Relaxed structures: GaAs/In0.5625Al0.0625Ga0.375As0.625P0.375 on GaAs(001)

Each layer is strained to the substrate's lattice, and an alloy is one quasirandom cell.

Bulk In0.5625Al0.0625Ga0.375As0.625P0.375, strained in its (001) plane (1 Al, 10 As, 6 Ga, 9 In and 6 P atoms), relaxed in r2SCAN+rVV10:
32
Lattice="7.9917 0 0 0 7.9917 0 0 0 11.9576" pbc="T T T"
Ga 0.015 0.058 0.809
In 3.973 0.062 0.82
Ga 0.059 3.943 0.751
Ga 3.918 3.931 0.757
As 5.993 3.978 2.064
P 6.111 0.012 2.178
P 1.975 3.884 2.154
P 1.87 0.111 2.266
Ga 1.908 2.033 3.642
In 1.923 5.959 3.646
In 6.068 1.992 3.703
In 6.078 5.997 3.696
As 3.877 1.984 5.059
P 0.11 2.091 5.186
As 3.987 6.019 5.201
P 0.021 5.897 5.321
Ga 0.029 3.946 6.649
In 0.058 0.044 6.699
In 3.987 3.948 6.726
In 3.937 0.061 6.781
As 1.879 3.9 8.222
As 6.124 3.892 8.195
P 1.973 0.099 8.337
As 6.015 0.098 8.319
Al 1.961 1.983 9.722
In 1.958 6.006 9.73
Ga 6.043 2.035 9.776
In 6.041 5.953 9.789
As 3.981 2.084 11.116
As 0.025 1.985 11.235
As 3.967 5.905 11.332
As 0.038 6.011 11.441

A superlattice of the two layers (1 Al, 37 As, 34 Ga, 13 In and 11 P atoms), relaxed in r2SCAN:
96
Lattice="7.9917 0 0 0 7.9917 0 0 0 34.8902" pbc="T T T"
Ga 0.038 0.009 0.648
Ga 3.968 0.014 0.712
Ga 0.029 3.986 0.663
Ga 3.979 3.982 0.707
As 6.013 0.019 2.069
As 1.992 3.997 2.129
As 6.01 3.976 2.08
As 1.986 7.989 2.134
Ga 1.991 1.999 3.539
Ga 6.004 1.995 3.518
Ga 1.992 5.991 3.54
Ga 6.004 5.995 3.486
As 4.002 1.997 4.936
As 4.01 5.993 4.926
As 7.98 5.993 4.944
As 7.988 1.997 4.955
Ga 4 3.997 6.353
Ga 7.987 3.997 6.367
Ga 4 7.989 6.351
Ga 7.988 7.989 6.365
As 2.001 3.997 7.779
As 5.99 3.995 7.784
As 2.003 7.989 7.775
As 5.989 7.991 7.78
Ga 2.001 1.995 9.2
Ga 5.989 1.996 9.199
Ga 2.001 5.995 9.2
Ga 5.989 5.994 9.199
As 3.998 1.998 10.627
As 7.987 1.991 10.615
As 3.997 5.993 10.623
As 7.988 6 10.611
Ga 3.997 3.998 12.048
Ga 7.986 3.998 12.018
Ga 4.001 7.989 12.045
Ga 7.983 7.989 12.045
As 1.979 3.997 13.44
As 1.997 7.99 13.45
As 6.007 4.005 13.458
As 5.99 7.983 13.486
Ga 1.982 2.001 14.856
Ga 6.002 2.011 14.879
Ga 1.984 5.991 14.861
Ga 6.003 5.98 14.919
As 0.007 1.986 16.304
As 3.98 2.063 16.253
As 3.961 5.925 16.285
As 0.03 6.009 16.333
Ga 0.053 3.985 17.714
Ga 3.918 3.979 17.746
Ga 0.018 0.016 17.773
In 3.967 0.013 17.845
P 1.965 3.917 19.135
As 5.997 4.009 19.05
P 6.125 7.978 19.169
P 1.854 0.089 19.263
Ga 1.898 2.04 20.615
In 6.07 1.995 20.67
In 1.919 5.959 20.671
In 6.082 5.995 20.719
As 3.876 1.99 22.038
P 0.105 2.094 22.176
As 3.987 6.024 22.221
P 0.02 5.899 22.346
In 0.052 0.054 23.713
Ga 0.03 3.942 23.661
In 3.986 3.942 23.735
In 3.936 0.078 23.79
As 1.879 3.896 25.238
As 6.124 3.889 25.21
As 6.011 0.098 25.342
P 1.971 0.103 25.353
Al 1.958 1.984 26.745
Ga 6.047 2.037 26.8
In 6.045 5.946 26.817
In 1.956 6.006 26.752
As 3.979 2.094 28.133
As 0.028 1.985 28.267
As 3.966 5.895 28.359
As 0.041 6.01 28.483
Ga 0.016 0.064 29.815
In 3.979 0.068 29.781
Ga 0.064 3.936 29.759
Ga 3.915 3.924 29.757
As 5.992 3.96 31.07
P 6.093 0.029 31.167
P 1.98 3.868 31.176
P 1.899 0.12 31.252
In 1.945 5.973 32.626
Ga 1.933 2.009 32.679
In 6.053 1.984 32.732
In 6.055 6.003 32.667
P 0.11 2.009 34.205
As 3.89 1.994 34.168
As 3.987 5.996 34.226
P 0.018 5.983 34.261
